Relaxed structures from a DFT study of the reaction Si-O + H2O → Si-OH + H-O of one molecule with one Si-O bond in amorphous Zn2SiO4

They can include metastable forms, forms that only their symmetry keeps from distorting, and reference structures, such as a clean host or a free molecule. Many lattices were held, and may come from another functional. Learned potentials proposed many of the starting structures, and made any amorphous part.

A cell of the film (64 O, 16 Si and 32 Zn atoms), relaxed in r2SCAN+rVV10:
112
Lattice="11.0656 0.1353 -0.1049 0.1391 10.9908 -0.0523 -0.1065 -0.0518 11.2857" pbc="T T T"
Zn 9.002 7.902 -0.07
O 0.777 1.815 -0.002
Si 0.829 6.091 0.067
O 2.411 6.428 0.337
O 10.088 10.262 0.346
O 10.948 7.501 0.438
O 4.524 7.928 0.417
O 7.613 6.621 0.514
Zn 0.822 9.404 0.483
O 6.406 2.113 0.608
O 0.384 4.651 0.684
O 8.645 3.625 0.847
O 3.432 1.505 1.232
Zn 6.401 8.019 1.204
O 7.974 9.145 1.223
Zn 1.945 2.805 1.425
Si 9.168 10.107 1.715
Zn 7.788 5.128 1.777
Zn 3.473 8.24 2.074
O 8.526 0.577 2.228
O 1.714 9.083 2.174
Zn 6.935 1.682 2.443
O 3.033 4.357 2.412
Zn 10.781 4.698 2.478
O 4.703 10.417 2.487
Si 3.825 0.885 2.685
Zn 0.196 7.793 2.685
O 6.208 5.028 2.797
O 0.723 2.963 2.924
O 0.951 6.082 2.895
O 10.143 9.466 2.886
O 9.235 5.635 3.024
O 5.545 8.159 2.961
Zn 4.767 3.887 3.123
O 5.014 1.871 3.282
Si 2.415 5.538 3.371
O 3.38 6.844 3.461
Zn 1.028 10.41 3.512
O 2.573 0.697 3.657
Si 5.511 9.615 3.703
Zn 6.159 6.536 3.935
O 6.91 10.291 4.028
Zn 8.953 0.792 4.112
O 10.852 1.067 4.143
O 7.586 2.274 4.197
O 7.892 7.544 4.224
Si 0.444 2.396 4.437
Si 8.928 6.337 4.462
O 10.505 3.691 4.935
O 2.18 4.973 4.876
O 10.329 6.866 5.137
O 4.612 9.429 5.074
Zn 5.839 2.06 5.157
O 4.772 3.715 5.247
Zn 3.785 7.615 5.235
Zn 7.963 9.197 5.228
Zn 8.608 3.446 5.305
O 1.54 9.887 5.357
O 8.175 5.304 5.482
O 1.607 2.255 5.582
Zn 0.422 5.22 5.623
Zn 2.509 0.516 5.703
O 5.252 6.354 5.673
O 8.985 10.875 5.799
Zn 2.72 3.616 6.216
Si 5.082 4.896 6.354
O 2.22 7.46 6.377
O 6.297 0.748 6.454
Si 1.724 8.989 6.69
Si 7.847 0.784 6.858
O 8.484 2.297 6.928
Zn 5.047 10.3 6.925
Zn 10.056 7.562 6.981
O 8.308 8.422 7.018
O 3.785 1.168 7.07
O 6.262 4.41 7.349
O 3.76 4.843 7.363
Zn 7.797 5.589 7.405
O 1.034 4.902 7.482
O 0.274 8.824 7.472
O 2.884 9.736 7.526
Zn 10.133 10.408 7.538
O 9.674 5.897 7.897
Zn 2.527 6.285 7.931
O 5.981 9.199 8.132
O 8.332 11.048 8.194
Si 7.349 8.425 8.39
Si 10.936 5.099 8.525
Zn 9.399 2.238 8.611
Si 3.516 1.293 8.674
O 7.034 6.832 8.676
O 1.912 1.412 8.917
Zn 5.151 4.109 9.014
O 10.589 0.637 9.064
O 10.431 3.733 9.204
O 4.203 2.558 9.435
O 3.115 7.483 9.381
Zn 3.25 9.441 9.416
O 4.142 0.101 9.635
O 0.583 5.936 9.735
O 8.326 8.875 9.66
Si 0.916 0.745 10.016
O 6.902 3.94 10.052
Zn 8.885 10.79 10.087
O 8.48 1.786 10.326
Zn 6.613 5.884 10.287
O 4.637 5.546 10.36
O 1.653 10.27 10.404
Si 3.664 6.769 10.748
Zn 4.646 1.452 11.063
Si 7.497 2.844 11.076
Zn 10.275 3.197 11.15

A cell of the film with the gas or its products, at a minimum along the reaction's path (2 H, 65 O, 16 Si and 32 Zn atoms), relaxed in r2SCAN+rVV10:
115
Lattice="10.739 0.0169 0.0039 0.0152 11.0686 -0.0798 0.0043 -0.0804 10.8331" pbc="T T T"
O 4.072 8.003 0.11
Si 3.351 3.772 0.172
O 9.984 8.938 0.22
O 3.443 0.378 0.266
Si 2.935 6.817 0.318
O 8.215 6.943 0.437
Zn 6.091 8.121 0.38
O 3.624 5.352 0.534
O 9.481 2.935 0.564
Si 7.345 0.068 0.74
O 6.372 1.365 0.677
Zn 0.709 2.634 0.891
Zn 10.36 10.706 0.907
O 10.56 6.446 1.143
Si 9.502 7.692 1.129
Zn 2.834 9.275 1.118
O 6.485 9.866 1.202
O 6.554 4.081 1.537
Zn 4.497 1.246 1.586
O 3.657 3.049 1.617
O 8.641 0.26 1.738
O 2.285 7.403 1.707
Zn 7.456 5.745 1.777
O 5.965 7.005 1.941
Zn 8.241 3.114 2.019
O 0.887 4.224 2.134
Si 10.593 5.444 2.413
Zn 4.867 4.37 2.5
O 1.202 1.608 2.642
O 2.809 10.44 2.6
O 9.248 8.132 2.672
O 9.065 4.929 2.817
O 0.201 10.299 2.932
Zn 6.049 9.971 3.084
Si 1.505 0.177 3.324
O 5.404 0.768 3.282
Si 5.29 7.072 3.416
O 4.135 5.917 3.518
Zn 2.322 6.518 3.475
Zn 8.944 10.929 3.538
O 7.802 2.119 3.575
Zn 1.453 3.184 3.666
O 0.402 6.223 3.738
O 4.785 8.599 3.703
Zn 0.135 8.418 3.884
Si 6.242 1.95 4.039
O 5.332 3.282 4.066
O 6.545 6.659 4.344
Zn 8.14 7.867 4.267
O 7.525 9.738 4.306
Zn 3.328 9.679 4.374
O 1.988 8.11 4.692
O 2.016 0.261 4.862
Zn 9.549 5.033 4.986
O 10.637 3.396 5.093
O 2.328 3.992 5.185
O 9.502 0.605 5.351
Zn 8.82 2.381 5.404
O 6.523 1.551 5.589
Zn 4.167 3.607 5.559
O 8.857 6.676 5.588
O 10.072 9.105 5.561
Zn 7.044 5.667 5.886
O 8.059 3.969 6.096
Si 1.031 3.854 6.239
Zn 7.083 9.722 6.165
Si 2.391 8.004 6.291
O 3.46 6.79 6.426
Si 9.869 10.493 6.358
O 3.192 9.455 6.457
O 5.252 4.835 6.68
Zn 2.174 0.237 6.781
O 4.139 1.969 6.76
Zn 10.207 7.228 6.815
Si 5.62 1.332 6.924
O 0.488 5.205 6.931
O 6.166 8.142 6.928
O 5.67 10.815 6.968
O 1.356 2.658 7.289
O 1.225 7.92 7.346
O 0.342 10.897 7.33
O 8.545 10.343 7.366
Si 4.106 5.712 7.476
Zn 4.694 9.331 7.622
Zn 7.117 3.903 7.799
O 7.403 5.985 7.994
O 6.48 2.018 8.123
O 3.017 4.703 8.064
Si 6.378 7.216 8.25
Zn 3.182 2.702 8.396
Zn 0.397 1.457 8.504
Zn 7.963 0.848 8.574
O 4.894 6.603 8.603
O 2.447 0.747 8.718
O 9.744 7.681 8.669
O 9.4 2.168 8.809
Zn 1.213 5.065 8.921
Zn 0.809 8.179 9.317
Zn 8.63 9.11 9.27
Zn 8.818 6.148 9.442
O 10.112 4.678 9.514
O 6.885 8.136 9.458
O 4.722 9.751 9.458
O 7.666 3.899 9.722
O 4.443 3.154 9.92
Si 9.209 3.391 9.883
O 1.882 6.637 9.93
H 4.405 10.576 9.917
H 4.329 8.967 9.987
O 8.015 10.778 10.028
Si 2.138 0.088 10.186
O 1.861 9.561 10.184
O 1.899 3.402 10.344
Zn 6.208 3.033 10.65
O 0.708 0.763 10.705

A cell of the film with the gas or its products, at a minimum along the reaction's path (2 H, 65 O, 16 Si and 32 Zn atoms), relaxed in r2SCAN+rVV10:
115
Lattice="10.739 0.0169 0.0039 0.0152 11.0686 -0.0798 0.0043 -0.0804 10.8331" pbc="T T T"
O 4.098 7.979 0.073
Si 3.322 3.748 0.163
O 3.524 0.262 0.279
Si 2.959 6.812 0.308
O 10.042 8.949 0.259
O 8.252 7 0.391
O 9.447 2.904 0.484
O 3.627 5.324 0.535
Zn 5.992 8.115 0.495
O 6.411 1.407 0.732
Si 7.373 0.104 0.79
Zn 0.666 2.627 0.872
Zn 10.419 10.715 0.94
Si 9.548 7.687 1.139
Zn 2.988 9.275 1.077
O 10.592 6.441 1.182
O 6.469 9.911 1.214
O 6.528 4.142 1.443
Zn 4.502 1.261 1.598
O 3.622 3.034 1.617
Zn 7.484 5.769 1.702
O 2.309 7.401 1.696
O 8.684 0.244 1.764
Zn 8.233 3.177 1.961
O 0.829 4.184 2.124
O 6.07 7.056 2.086
Zn 4.857 4.423 2.426
Si 10.547 5.412 2.445
O 1.241 1.551 2.594
O 2.847 10.383 2.609
O 9.003 4.94 2.718
O 9.274 8.12 2.682
O 0.226 10.268 2.939
Zn 6.027 10.005 3.121
Si 1.546 0.131 3.301
O 5.424 0.811 3.295
Zn 2.306 6.526 3.441
O 7.834 2.172 3.514
O 4.135 5.933 3.521
Si 5.291 7.09 3.52
Zn 1.506 3.149 3.593
Zn 8.973 10.901 3.559
O 0.391 6.154 3.782
O 4.773 8.623 3.753
Zn 0.146 8.403 3.9
Si 6.284 2.013 3.992
O 5.388 3.355 3.985
Zn 8.097 7.81 4.184
O 7.543 9.708 4.282
O 6.483 6.717 4.535
Zn 3.325 9.671 4.476
O 1.982 8.059 4.728
O 2.039 0.219 4.85
O 10.703 3.321 5.046
O 2.402 3.866 5.14
O 9.499 0.679 5.332
Zn 8.845 2.494 5.301
Zn 4.263 3.664 5.502
Zn 9.877 5.151 5.464
O 6.592 1.697 5.558
O 8.906 6.764 5.599
O 10.099 9.215 5.552
Zn 7.173 5.72 5.986
Zn 7.011 9.677 6.124
Si 1.135 3.639 6.192
O 8.183 4.044 6.206
Si 2.361 7.91 6.333
Si 9.817 10.591 6.36
O 3.47 6.724 6.459
O 5.455 10.799 6.507
O 3.056 9.392 6.575
O 4.172 2.037 6.688
O 5.315 4.798 6.749
Zn 2.075 0.329 6.759
Si 5.606 1.305 6.794
Zn 10.026 7.659 6.831
O 0.559 4.95 6.935
O 6.028 8.257 7.054
O 1.448 2.416 7.208
O 1.163 7.713 7.348
O 8.46 10.377 7.302
O 0.275 10.908 7.385
Si 4.127 5.659 7.52
Zn 7.018 3.813 7.741
Zn 4.577 9.526 7.675
O 7.402 6.151 8.036
O 6.431 1.872 8.082
O 3.036 4.624 8.067
Si 6.295 7.297 8.329
Zn 3.277 2.63 8.363
Zn 7.98 0.844 8.568
Zn 0.432 1.426 8.611
O 2.558 0.682 8.716
O 9.424 2.171 8.748
O 4.88 6.543 8.668
O 9.716 7.785 8.716
Zn 1.223 5.043 8.902
Zn 0.841 8.145 9.319
O 5.19 10.374 9.286
Zn 8.836 6.17 9.399
O 10.085 4.696 9.489
O 6.744 8.274 9.546
Zn 8.611 9.109 9.457
O 7.629 3.857 9.617
H 5.853 9.727 9.62
Si 9.185 3.391 9.811
O 4.423 3.093 9.936
O 1.89 6.596 9.931
H 4.602 10.723 10.034
O 1.922 9.515 10.128
O 8.038 10.817 10.066
Si 2.215 0.026 10.167
O 1.87 3.388 10.332
Zn 6.203 3.025 10.624
O 0.785 0.732 10.681

A cell of the film with the gas or its products, at a minimum along the reaction's path (2 H, 65 O, 16 Si and 32 Zn atoms), relaxed in r2SCAN+rVV10:
115
Lattice="10.739 0.0169 0.0039 0.0152 11.0686 -0.0798 0.0043 -0.0804 10.8331" pbc="T T T"
O 3.645 0.417 0.135
Si 3.398 3.727 0.158
O 4.024 8.009 0.151
O 9.774 8.976 0.22
Si 2.97 6.744 0.35
O 8.149 6.931 0.406
Zn 6.016 8.116 0.394
O 9.538 2.905 0.546
O 3.715 5.302 0.503
Si 7.404 0.056 0.738
O 6.331 1.289 0.715
Zn 0.772 2.576 0.818
Zn 10.552 10.673 0.768
O 10.511 6.516 1.147
Si 9.396 7.719 1.142
O 6.593 9.818 1.21
Zn 2.758 9.088 1.358
O 6.577 3.983 1.546
O 3.655 3.005 1.621
O 8.742 0.278 1.681
Zn 7.446 5.665 1.694
Zn 4.431 1.207 1.785
O 2.318 7.225 1.783
O 5.94 6.905 1.91
Zn 8.293 3.043 2.022
O 0.894 4.251 2.075
Si 10.583 5.456 2.373
Zn 4.906 4.304 2.52
O 2.911 10.587 2.502
O 1.166 1.625 2.607
O 9.191 8.141 2.698
O 9.064 4.905 2.774
O 0.303 10.24 2.857
Zn 6.107 9.906 3.071
Si 1.53 0.199 3.267
O 5.426 0.687 3.367
Si 5.285 7.031 3.388
O 4.735 8.57 3.546
Zn 8.971 10.93 3.482
O 7.818 2.068 3.598
Zn 1.399 3.215 3.634
O 4.165 5.843 3.555
Zn 2.325 6.389 3.599
O 0.369 6.201 3.736
Zn 0.139 8.397 3.862
Si 6.274 1.88 4.099
O 5.354 3.206 4.094
Zn 8.144 7.908 4.336
Zn 3.364 9.697 4.322
O 6.529 6.733 4.37
O 7.527 9.775 4.356
O 1.989 8.09 4.667
O 2.043 0.279 4.797
Zn 9.56 5.068 4.971
O 10.642 3.419 5.091
O 2.331 4.005 5.155
O 9.557 0.606 5.29
Zn 8.861 2.386 5.412
O 10.1 9.106 5.546
O 6.555 1.439 5.641
Zn 4.18 3.629 5.56
O 8.857 6.688 5.632
Zn 7.04 5.695 5.885
O 8.063 3.984 6.086
Si 1.046 3.868 6.239
Zn 7.036 9.794 6.213
Si 2.416 8.051 6.269
O 3.256 9.488 6.32
Si 9.894 10.509 6.327
O 3.447 6.802 6.414
Zn 2.173 0.242 6.714
O 5.27 4.885 6.657
O 4.198 2.007 6.758
Zn 10.248 7.277 6.822
O 0.524 5.234 6.922
O 6.096 8.204 6.935
Si 5.659 1.365 7.006
O 1.361 2.669 7.285
O 8.567 10.378 7.329
O 0.359 10.923 7.302
O 5.727 10.87 7.268
O 1.276 8.006 7.368
Si 4.109 5.733 7.462
Zn 4.639 9.389 7.701
Zn 7.178 3.976 7.823
O 3.048 4.694 8.046
O 7.387 6.074 8.047
O 6.544 2.114 8.143
Si 6.328 7.288 8.264
Zn 3.179 2.684 8.376
Zn 8.031 0.891 8.535
O 2.53 0.708 8.61
Zn 0.49 1.422 8.607
O 4.867 6.62 8.61
O 9.77 7.718 8.678
O 9.465 2.201 8.781
Zn 1.251 5.041 8.922
O 3.484 9.594 9.165
Zn 8.598 9.117 9.295
Zn 8.852 6.169 9.434
Zn 0.845 8.146 9.372
O 6.743 8.295 9.448
O 10.14 4.703 9.524
O 7.707 3.911 9.756
H 3.672 8.854 9.825
O 4.476 3.065 9.919
Si 9.254 3.397 9.879
Si 2.379 10.846 9.902
O 1.907 6.603 9.966
O 7.99 10.825 9.985
O 1.943 3.426 10.317
H 4.446 0.355 10.408
O 0.946 0.746 10.547
Zn 6.257 2.952 10.639
O 1.603 9.533 10.629

A cell of the film after the reaction (2 H, 65 O, 16 Si and 32 Zn atoms), relaxed in r2SCAN+rVV10:
115
Lattice="10.739 0.0169 0.0039 0.0152 11.0686 -0.0798 0.0043 -0.0804 10.8331" pbc="T T T"
O 3.673 0.354 0.153
Si 3.38 3.711 0.16
O 4.007 7.983 0.158
O 9.775 8.988 0.255
Si 2.948 6.725 0.358
O 8.157 6.952 0.398
Zn 5.984 8.124 0.405
O 9.535 2.877 0.522
O 3.695 5.284 0.512
Si 7.39 0.069 0.745
O 6.322 1.302 0.727
Zn 0.759 2.572 0.815
Zn 10.556 10.683 0.78
O 10.525 6.532 1.197
Si 9.402 7.717 1.158
O 6.571 9.831 1.209
Zn 2.749 9.072 1.368
O 6.539 4.002 1.512
O 3.62 2.991 1.626
O 8.735 0.271 1.673
Zn 7.424 5.681 1.674
Zn 4.44 1.211 1.769
O 2.304 7.211 1.791
O 5.937 6.929 1.928
Zn 8.283 3.094 2.002
O 0.864 4.252 2.066
Si 10.529 5.432 2.403
Zn 4.884 4.308 2.501
O 2.913 10.565 2.508
O 1.17 1.608 2.575
O 9.002 4.9 2.673
O 9.184 8.146 2.712
O 0.304 10.234 2.841
Zn 6.074 9.91 3.076
Si 1.531 0.191 3.251
O 5.421 0.699 3.368
Si 5.26 7.029 3.401
O 4.138 5.842 3.546
Zn 8.94 10.959 3.478
O 7.824 2.073 3.563
Zn 1.429 3.207 3.58
Zn 2.281 6.364 3.594
O 4.716 8.568 3.574
O 0.323 6.138 3.791
Zn 0.122 8.412 3.844
Si 6.287 1.89 4.08
O 5.391 3.23 4.071
Zn 8.088 7.886 4.282
Zn 3.331 9.691 4.343
O 7.515 9.775 4.344
O 6.5 6.717 4.384
O 1.948 8.063 4.667
O 2.036 0.281 4.782
O 10.702 3.363 5.056
O 2.396 3.921 5.116
O 9.564 0.674 5.248
Zn 8.885 2.479 5.321
Zn 9.844 5.197 5.418
O 10.113 9.205 5.516
O 6.581 1.477 5.628
Zn 4.24 3.625 5.552
O 8.844 6.788 5.674
Zn 7.089 5.687 5.868
O 8.163 4.048 6.141
Si 1.136 3.71 6.195
Zn 7.044 9.781 6.209
Si 2.378 8.029 6.27
O 3.201 9.47 6.326
Si 9.893 10.608 6.301
O 3.415 6.78 6.418
Zn 2.164 0.38 6.695
O 4.222 2.003 6.749
O 5.287 4.885 6.66
Zn 10.084 7.663 6.837
O 0.564 5.046 6.907
O 6.086 8.206 6.938
Si 5.684 1.363 6.989
O 1.462 2.498 7.213
O 5.723 10.866 7.227
O 8.565 10.436 7.287
O 0.36 10.955 7.293
O 1.227 7.951 7.364
Si 4.104 5.716 7.456
Zn 4.613 9.403 7.665
Zn 7.178 3.985 7.825
O 3.052 4.655 8.03
O 6.558 2.112 8.135
O 7.383 6.088 8.059
Si 6.308 7.291 8.267
Zn 3.231 2.649 8.396
Zn 8.068 0.912 8.525
O 2.569 0.679 8.632
O 4.852 6.607 8.605
Zn 0.515 1.395 8.654
O 9.736 7.779 8.722
O 9.506 2.223 8.758
Zn 1.254 5.022 8.905
O 3.501 9.557 9.166
Zn 8.847 6.178 9.428
Zn 0.845 8.125 9.379
Zn 8.552 9.119 9.405
O 10.141 4.725 9.531
O 6.705 8.298 9.46
O 7.716 3.905 9.746
H 3.685 8.81 9.819
O 4.473 3.055 9.934
Si 9.266 3.403 9.868
Si 2.405 10.807 9.905
O 1.895 6.578 9.965
O 7.962 10.851 9.981
O 1.933 3.409 10.3
H 4.483 0.225 10.442
O 0.971 0.723 10.558
Zn 6.262 2.953 10.631
O 1.609 9.503 10.621

A cell of the film after the gas was taken out (64 O, 16 Si and 32 Zn atoms), relaxed in r2SCAN+rVV10:
112
Lattice="10.739 0.0169 0.0039 0.0152 11.0686 -0.0798 0.0043 -0.0804 10.8331" pbc="T T T"
O 3.509 0.266 0.233
Si 3.398 3.836 0.166
Si 2.976 6.895 0.214
O 9.977 8.972 0.221
Zn 5.972 8.206 0.272
O 8.174 7.011 0.411
O 3.656 5.422 0.453
O 9.496 2.936 0.647
Si 7.373 0.098 0.745
O 6.433 1.42 0.7
Zn 0.757 2.64 0.922
Zn 3.035 9.385 0.947
Zn 10.402 10.717 0.933
O 10.528 6.48 1.141
Si 9.472 7.735 1.129
O 6.487 9.893 1.159
Zn 4.525 1.247 1.494
O 3.703 3.085 1.602
O 6.572 4.118 1.632
O 2.397 7.492 1.629
O 8.659 0.263 1.756
Zn 7.411 5.828 1.803
O 5.866 7.075 1.826
Zn 8.222 3.103 2.112
O 0.905 4.259 2.142
Si 10.6 5.478 2.41
Zn 4.888 4.289 2.629
O 2.805 10.399 2.558
O 1.266 1.623 2.701
O 9.212 8.162 2.676
O 9.082 4.944 2.835
Zn 6.069 9.929 3.041
O 0.209 10.327 2.963
O 5.368 0.711 3.211
Si 1.554 0.16 3.328
Si 5.292 7.056 3.337
Zn 2.346 6.609 3.373
O 4.137 5.907 3.499
Zn 8.932 10.916 3.552
O 7.742 2.054 3.668
Zn 1.461 3.222 3.684
O 0.429 6.293 3.708
O 4.839 8.568 3.762
Zn 0.142 8.449 3.869
Si 6.181 1.803 4.105
O 6.617 6.546 4.136
O 5.308 3.161 4.185
Zn 8.142 7.897 4.324
Zn 3.366 9.656 4.327
O 7.489 9.746 4.339
O 2.011 8.176 4.68
O 2.11 0.186 4.87
Zn 9.483 5.027 4.943
O 10.615 3.432 5.098
O 2.319 3.99 5.223
O 9.518 0.607 5.352
Zn 8.844 2.373 5.417
O 10.015 9.086 5.542
O 6.343 1.164 5.605
O 8.78 6.634 5.618
Zn 4.124 3.512 5.65
Zn 6.961 5.614 5.781
O 7.997 3.93 6.072
Zn 7.005 9.807 6.207
Si 1.004 3.881 6.257
O 3.388 6.742 6.349
Si 2.372 8.004 6.281
Si 9.861 10.477 6.35
O 5.247 4.853 6.637
O 3.241 9.392 6.598
Zn 2.22 0.167 6.805
O 4.109 1.886 6.842
Zn 10.167 7.173 6.819
O 6.231 8.081 6.788
O 0.461 5.225 6.959
Si 5.57 1.219 7.053
O 1.321 2.699 7.313
O 1.168 7.916 7.292
O 0.356 10.871 7.301
Si 4.083 5.722 7.411
O 8.534 10.369 7.358
O 5.64 10.743 7.446
Zn 7.16 3.932 7.83
Zn 4.709 9.119 7.792
O 6.531 2.056 8.058
O 3.041 4.704 8.058
O 7.402 5.976 8.096
Si 6.405 7.232 8.171
Zn 0.406 1.433 8.476
Zn 3.152 2.714 8.45
O 4.864 6.711 8.467
Zn 7.974 0.877 8.587
O 2.421 0.8 8.719
O 9.696 7.689 8.669
O 9.439 2.147 8.885
Zn 1.22 5.057 8.938
Zn 0.785 8.196 9.271
O 6.716 8.334 9.313
Zn 8.605 9.131 9.267
Zn 8.857 6.131 9.494
O 10.132 4.66 9.568
O 7.698 3.88 9.763
O 4.49 3.182 9.926
O 1.85 6.653 9.893
Si 9.236 3.37 9.957
O 1.858 9.58 10.041
O 8.036 10.804 10.032
Si 2.182 0.085 10.169
O 1.944 3.421 10.354
Zn 6.227 3.105 10.726
O 4.064 8.009 10.675
O 0.786 0.768 10.785

A cell of the film with the gas or its products, at a minimum along the reaction's path (2 H, 65 O, 16 Si and 32 Zn atoms), relaxed in r2SCAN+rVV10:
115
Lattice="10.739 0.0169 0.0039 0.0152 11.0686 -0.0798 0.0043 -0.0804 10.8331" pbc="T T T"
Si 3.401 3.821 0.114
Si 2.954 6.875 0.247
Zn 6.052 8.272 0.174
O 10.205 8.95 0.199
O 3.477 0.329 0.263
O 3.65 5.415 0.433
O 8.241 7.084 0.439
O 6.439 1.421 0.635
O 9.573 2.926 0.584
Si 7.397 0.11 0.699
Zn 0.8 2.622 0.92
Zn 3.062 9.387 1.016
Zn 10.408 10.706 0.983
O 10.612 6.479 1.11
Si 9.587 7.755 1.105
O 6.487 9.925 1.127
Zn 4.548 1.304 1.528
O 6.63 4.223 1.519
O 3.738 3.113 1.562
O 8.667 0.238 1.739
O 5.798 7.142 1.707
O 2.452 7.519 1.662
Zn 7.441 5.945 1.852
Zn 8.3 3.248 2.006
O 0.958 4.262 2.124
Si 10.689 5.506 2.398
Zn 4.932 4.407 2.484
O 9.326 8.22 2.64
O 2.896 10.417 2.587
O 1.389 1.636 2.723
O 9.159 4.993 2.801
Zn 6.138 10.001 3.02
O 0.283 10.378 2.983
O 5.452 0.79 3.199
Si 5.361 7.123 3.259
Si 1.642 0.177 3.367
O 7.84 2.176 3.523
O 4.216 5.973 3.485
Zn 2.426 6.641 3.475
Zn 8.963 10.979 3.549
Zn 1.502 3.251 3.675
O 0.523 6.339 3.679
O 4.932 8.615 3.768
O 6.753 6.577 3.934
Zn 0.209 8.487 3.867
Si 6.284 1.958 3.979
O 5.367 3.285 4.026
Zn 8.259 7.981 4.321
O 7.537 9.797 4.315
Zn 3.474 9.678 4.376
O 2.06 8.28 4.719
O 2.216 0.162 4.912
Zn 9.428 4.989 4.864
O 10.652 3.469 5.081
O 2.357 4.105 5.164
O 9.54 0.669 5.346
Zn 8.795 2.413 5.406
O 6.559 1.473 5.506
Zn 4.2 3.652 5.5
O 8.88 6.645 5.542
O 10.022 9.127 5.492
Zn 6.988 5.837 5.768
O 7.985 4.02 6.009
Si 1.05 3.953 6.203
Zn 6.894 9.708 6.162
O 3.282 6.683 6.253
Si 2.367 8.019 6.326
Si 9.847 10.502 6.314
O 5.261 4.964 6.571
O 6.552 7.849 6.585
O 4.236 2.073 6.716
Zn 10.194 7.103 6.828
Zn 2.269 -0.027 6.861
Si 5.667 1.333 6.862
O 3.27 9.287 6.865
O 0.507 5.258 6.964
O 5.572 10.818 6.993
O 1.431 2.78 7.245
Si 4.074 5.784 7.345
O 1.141 7.918 7.322
O 8.512 10.381 7.309
O 0.357 10.869 7.271
Zn 7.157 3.949 7.77
O 6.571 2.033 8.026
O 3.102 4.782 8.114
Si 6.404 7.267 8.077
O 7.275 5.905 8.201
Zn 0.472 1.508 8.291
Zn 3.251 2.77 8.312
O 4.79 6.914 8.324
H 5.32 10.552 8.373
Zn 8.038 0.907 8.564
O 2.44 0.87 8.697
O 9.652 7.665 8.651
O 9.529 2.157 8.824
Zn 3.73 8.811 8.81
Zn 1.239 5.08 8.924
Zn 8.577 9.174 9.074
O 6.817 8.282 9.245
Zn 0.677 8.205 9.337
O 5.039 10.207 9.298
O 10.139 4.709 9.534
Zn 8.77 6.135 9.503
O 7.75 3.813 9.709
O 2.042 9.588 9.823
O 4.5 3.169 9.884
Si 9.302 3.375 9.898
O 1.852 6.703 9.9
H 4.627 10.893 9.874
O 8.109 10.807 10.007
Si 2.18 0.133 10.135
O 1.938 3.418 10.336
O 4.04 8 10.646
Zn 6.256 3.12 10.669
O 0.807 0.696 10.822

A cell of the film after the reaction (2 H, 65 O, 16 Si and 32 Zn atoms), relaxed in r2SCAN+rVV10:
115
Lattice="10.739 0.0169 0.0039 0.0152 11.0686 -0.0798 0.0043 -0.0804 10.8331" pbc="T T T"
O 0.966 0.749 0.133
Si 3.423 3.846 0.196
O 10.223 8.971 0.231
O 3.658 0.071 0.258
Si 2.935 6.928 0.308
Zn 6.207 8.152 0.267
O 8.271 7.111 0.447
O 3.557 5.442 0.507
O 6.456 1.37 0.6
Si 7.466 0.1 0.7
O 9.632 2.969 0.698
Zn 0.858 2.622 1.016
O 10.623 6.482 1.149
Si 9.619 7.775 1.134
O 6.631 9.867 1.124
Zn 10.494 10.698 1.053
Zn 3.392 9.361 1.348
Zn 4.594 1.244 1.49
O 5.889 6.768 1.543
O 3.77 3.068 1.609
O 8.728 0.351 1.728
O 6.696 4.03 1.67
O 2.404 7.579 1.701
Zn 7.576 5.751 1.762
Zn 8.324 3.007 2.126
O 1.026 4.326 2.199
Si 10.722 5.542 2.464
Zn 4.994 4.25 2.634
O 9.362 8.226 2.663
O 2.847 10.614 2.689
O 1.229 1.703 2.841
O 9.193 4.99 2.85
Si 5.346 7.046 3.042
Zn 6.165 9.967 3.03
O 4.757 8.579 3.05
O 0.243 10.4 3.056
O 5.49 0.75 3.204
O 4.219 5.917 3.424
Si 1.548 0.262 3.509
Zn 2.462 6.693 3.508
Zn 8.964 -0.012 3.66
O 7.814 2.062 3.741
O 0.549 6.408 3.735
Zn 1.477 3.309 3.773
Zn 0.237 8.531 3.927
O 6.656 6.757 3.962
Si 6.244 1.811 4.177
O 5.356 3.163 4.22
Zn 8.261 7.994 4.283
Zn 3.586 9.796 4.295
O 7.6 9.819 4.259
O 2.153 8.395 4.758
Zn 9.359 4.99 4.908
O 2.012 0.27 5.061
O 10.618 3.501 5.166
O 2.333 4.096 5.291
O 9.565 0.701 5.423
Zn 8.827 2.441 5.54
O 4.966 10.101 5.525
Zn 4.158 3.603 5.641
O 8.803 6.659 5.551
O 10.013 9.139 5.554
O 6.426 1.237 5.717
Zn 6.892 5.941 5.758
O 7.943 4.048 6.062
Zn 6.82 9.75 6.074
Si 1.007 3.95 6.312
O 3.278 6.712 6.266
H 4.507 9.748 6.321
Si 2.358 8.048 6.36
Si 9.806 10.513 6.371
O 5.255 4.999 6.611
O 6.523 7.88 6.648
Zn 10.137 7.127 6.814
O 4.227 2.102 6.919
Zn 2.171 -0.049 6.952
O 0.45 5.264 7.049
Si 5.642 1.389 7.149
O 3.19 9.256 7.136
O 1.089 7.886 7.292
O 8.389 10.425 7.273
O 1.366 2.777 7.359
Si 4.045 5.796 7.364
O 0.248 10.839 7.435
O 5.535 10.99 7.842
Zn 7.177 4.099 7.851
O 6.673 2.197 8.113
O 3.071 4.795 8.131
Si 6.325 7.349 8.145
O 7.211 6.013 8.377
O 4.726 6.92 8.374
Zn 0.507 1.47 8.471
Zn 3.161 2.785 8.463
Zn 8.13 0.99 8.578
O 9.583 7.727 8.641
O 2.461 0.855 8.793
H 5.626 -0.056 8.887
O 9.58 2.218 8.95
Zn 1.25 5.153 8.964
Zn 3.52 8.576 8.962
Zn 8.465 9.208 9
Zn 0.595 8.278 9.326
O 6.611 8.487 9.253
Zn 8.809 6.161 9.527
O 10.194 4.767 9.646
O 7.808 3.918 9.838
O 1.996 9.562 9.771
O 1.915 6.816 9.873
O 4.542 3.251 9.956
Si 9.35 3.438 10.02
O 8.139 10.83 9.982
Si 2.293 0.038 10.215
O 1.976 3.393 10.391
Zn 6.303 3.114 10.715
O 4.104 8.014 10.755
